Relaxed structures from a DFT study of CO2 adsorbed on fluorinated monoclinic HfO2(001), with 7.6 bridging F per nm²

They can include metastable forms and reference structures, such as a clean host or a free molecule. Learned potentials proposed many of the starting structures, and made any amorphous part.

A slab (CF16Hf32O58), relaxed in r2SCAN+rVV10 with the first 28 atoms held:
107
Lattice="10.179 0 0 0 10.3684 0 0 0 27" pbc="T T F"
F 4.031 1.17 5
F 9.121 1.17 5
F 4.032 6.354 5
F 9.121 6.354 5
O 4.256 3.743 5.235
O 9.346 3.743 5.235
O 4.256 8.927 5.235
O 9.346 8.927 5.235
F 1.398 0.967 5.609
F 6.487 0.967 5.609
F 1.398 6.151 5.609
F 6.488 6.151 5.609
Hf 3.034 4.912 6.149
Hf 8.123 4.912 6.149
Hf 3.034 10.096 6.149
Hf 8.123 10.096 6.149
Hf 0.001 2.387 6.374
Hf 5.09 2.387 6.374
Hf 0.001 7.572 6.374
Hf 5.09 7.572 6.374
O 1.676 3.53 6.748
O 6.765 3.53 6.748
O 1.676 8.714 6.748
O 6.765 8.714 6.748
O 3.606 1.24 7.465
O 8.695 1.24 7.466
O 3.606 6.424 7.466
O 8.695 6.424 7.465
O 4.037 3.888 7.77
O 9.127 3.889 7.77
O 4.036 9.073 7.774
O 9.128 9.073 7.77
O 0.854 1.597 8.264
O 5.941 1.597 8.264
O 0.852 6.783 8.263
O 5.943 6.78 8.262
Hf 2.461 2.775 8.666
Hf 7.549 2.773 8.663
Hf 2.457 7.96 8.668
Hf 7.55 7.957 8.665
Hf 4.707 0.227 9.115
Hf 9.803 0.224 9.116
Hf 4.707 5.41 9.112
Hf 9.795 5.411 9.112
O 1.269 4.219 9.448
O 6.361 9.403 9.447
O 6.355 4.213 9.452
O 1.274 9.401 9.46
O 3.139 1.325 10.058
O 8.231 1.325 10.055
O 3.139 6.51 10.056
O 8.229 6.509 10.054
O 3.615 3.845 10.345
O 8.702 3.848 10.342
O 8.71 9.029 10.345
O 3.618 9.033 10.358
O 0.397 0.949 10.958
O 5.485 0.95 10.956
O 0.398 6.14 10.95
O 5.483 6.136 10.95
Hf 2.053 4.948 11.284
Hf 7.137 4.943 11.287
Hf 2.061 10.135 11.306
Hf 7.14 10.123 11.285
Hf 4.292 2.396 11.74
Hf 9.374 2.397 11.728
Hf 4.295 7.585 11.739
Hf 9.393 7.588 11.736
O 0.813 3.567 12.114
O 5.906 3.568 12.134
O 0.837 8.745 12.135
O 5.927 8.727 12.113
O 7.787 1.281 12.639
O 2.712 6.476 12.642
O 7.812 6.465 12.636
O 2.713 1.294 12.651
O 3.151 3.943 12.921
O 8.247 3.931 12.925
O 8.256 9.117 12.924
O 3.175 9.135 12.959
O 10.131 1.671 13.646
O 5.05 1.669 13.667
O 5.077 6.819 13.653
O 10.16 6.846 13.666
Hf 1.643 2.781 13.996
Hf 6.754 2.772 14.018
Hf 6.763 7.948 14.008
Hf 1.675 7.962 14.027
Hf 3.716 0.281 14.326
Hf 8.801 0.265 14.259
Hf 3.718 5.444 14.258
Hf 8.808 5.45 14.257
F 5.376 9.359 14.716
F 0.29 4.231 14.77
F 5.367 4.208 14.789
F 0.284 9.413 14.765
O 2.365 1.399 15.171
O 7.578 1.429 15.185
O 2.491 6.6 15.185
O 7.584 6.607 15.183
F 2.758 3.957 15.393
F 7.825 3.99 15.393
F 2.731 9.163 15.432
F 7.822 9.173 15.391
O 4.629 0.865 16.507
C 3.947 1.472 17.248
O 3.334 2.059 18.02

A slab (CF16Hf32O58), relaxed in r2SCAN+rVV10 with the first 28 atoms held:
107
Lattice="10.179 0 0 0 10.3684 0 0 0 27" pbc="T T F"
F 4.031 1.17 5
F 9.121 1.17 5
F 4.032 6.354 5
F 9.121 6.354 5
O 4.256 3.743 5.235
O 9.346 3.743 5.235
O 4.256 8.927 5.235
O 9.346 8.927 5.235
F 1.398 0.967 5.609
F 6.487 0.967 5.609
F 1.398 6.151 5.609
F 6.488 6.151 5.609
Hf 3.034 4.912 6.149
Hf 8.123 4.912 6.149
Hf 3.034 10.096 6.149
Hf 8.123 10.096 6.149
Hf 0.001 2.387 6.374
Hf 5.09 2.387 6.374
Hf 0.001 7.572 6.374
Hf 5.09 7.572 6.374
O 1.676 3.53 6.748
O 6.765 3.53 6.748
O 1.676 8.714 6.748
O 6.765 8.714 6.748
O 3.606 1.24 7.465
O 8.695 1.24 7.466
O 3.606 6.424 7.466
O 8.695 6.424 7.465
O 4.035 3.889 7.774
O 9.128 3.889 7.771
O 4.037 9.073 7.769
O 9.127 9.073 7.769
O 0.852 1.598 8.263
O 5.943 1.596 8.261
O 0.853 6.781 8.265
O 5.942 6.781 8.263
Hf 2.457 2.777 8.669
Hf 7.55 2.773 8.664
Hf 2.461 7.959 8.666
Hf 7.55 7.957 8.663
Hf 4.706 0.227 9.111
Hf 9.796 0.227 9.112
Hf 4.707 5.411 9.114
Hf 9.803 5.408 9.117
O 6.361 4.218 9.447
O 1.268 9.402 9.449
O 6.356 9.399 9.45
O 1.274 4.217 9.462
O 3.138 1.327 10.056
O 8.229 1.324 10.053
O 3.139 6.509 10.059
O 8.231 6.508 10.056
O 8.71 3.844 10.346
O 3.615 9.03 10.342
O 8.702 9.031 10.34
O 3.619 3.85 10.359
O 0.398 0.955 10.95
O 5.483 0.953 10.948
O 0.396 6.132 10.962
O 5.486 6.134 10.953
Hf 7.14 4.94 11.284
Hf 2.062 4.952 11.31
Hf 2.053 10.131 11.285
Hf 7.137 10.129 11.282
Hf 4.294 2.402 11.741
Hf 9.397 2.404 11.736
Hf 4.288 7.577 11.737
Hf 9.375 7.582 11.729
O 5.928 3.543 12.113
O 0.839 3.56 12.136
O 5.906 8.75 12.128
O 0.81 8.753 12.118
O 2.71 1.292 12.642
O 7.814 1.282 12.634
O 7.786 6.467 12.641
O 2.71 6.48 12.651
O 8.259 3.936 12.925
O 3.152 9.126 12.917
O 8.243 9.117 12.921
O 3.175 3.955 12.966
O 5.08 1.628 13.646
O 10.16 1.663 13.668
O 5.05 6.85 13.654
O 10.118 6.862 13.658
Hf 6.768 2.748 13.999
Hf 1.677 2.782 14.03
Hf 1.645 7.963 14.004
Hf 6.746 7.958 14.006
Hf 3.715 0.259 14.256
Hf 8.812 0.259 14.255
Hf 8.794 5.449 14.26
Hf 3.71 5.477 14.343
F 5.375 4.142 14.731
F 0.28 4.232 14.763
F 0.285 9.415 14.775
F 5.372 9.397 14.773
O 2.498 1.423 15.186
O 7.582 1.409 15.182
O 2.368 6.585 15.17
O 7.534 6.586 15.187
F 2.734 3.98 15.438
F 7.821 3.977 15.391
F 2.746 9.153 15.385
F 7.832 9.153 15.386
O 4.8 6.061 16.438
C 5.681 5.626 17.077
O 6.505 5.212 17.762
